Relaxed crystal structures

V3Sb (Pm-3n), relaxed in r2SCAN:
{"group": "Pm-3n", "cell": {"a": 4.905}, "sites": [["V", "6c", 0.25, 0, 0.5], ["Sb", "2a", 0, 0, 0]]}

ScAg2 (I4/mmm), relaxed in r2SCAN:
{"group": "I4/mmm", "cell": {"a": 3.535, "c": 8.911}, "sites": [["Sc", "2a", 0, 0, 0], ["Ag", "4e", 0, 0, 0.3331]]}

TiRe3 (Immm), relaxed in r2SCAN:
{"group": "Immm", "cell": {"a": 3.075, "b": 4.373, "c": 8.819}, "sites": [["Ti", "2a", 0, 0, 0], ["Re", "2c", 0.5, 0.5, 0], ["Re", "4j", 0.5, 0, 0.2485]]}

TiRe3 (P63/mmc), relaxed in r2SCAN:
{"group": "P6_3/mmc", "cell": {"a": 5.45, "c": 4.679}, "sites": [["Ti", "2c", "1/3", "2/3", 0.25], ["Re", "6h", 0.8331, 0.6662, 0.25]]}

TiOs3 (P63/mmc), no spin, relaxed in r2SCAN:
{"group": "P6_3/mmc", "cell": {"a": 5.516, "c": 4.356}, "sites": [["Ti", "2c", "1/3", "2/3", 0.25], ["Os", "6h", 0.8319, 0.6638, 0.25]]}

AcIr (Cmcm), relaxed in r2SCAN:
{"group": "Cmcm", "cell": {"a": 4.206, "b": 11.579, "c": 4.329}, "sites": [["Ac", "4c", 0, 0.1404, 0.25], ["Ir", "4c", 0, 0.4233, 0.25]]}

Ni3Pd7 (C2/m), relaxed in r2SCAN:
{"group": "C2/m", "cell": {"a": 13.672, "b": 3.85, "c": 5.408, "beta": 102.21}, "sites": [["Ni", "2a", 0, 0, 0], ["Ni", "4i", 0.1992, 0, 0.6069], ["Pd", "2c", 0, 0, 0.5], ["Pd", "4i", 0.2017, 0, 0.1135], ["Pd", "4i", 0.3916, 0, 0.6774], ["Pd", "4i", 0.4041, 0, 0.185]]}
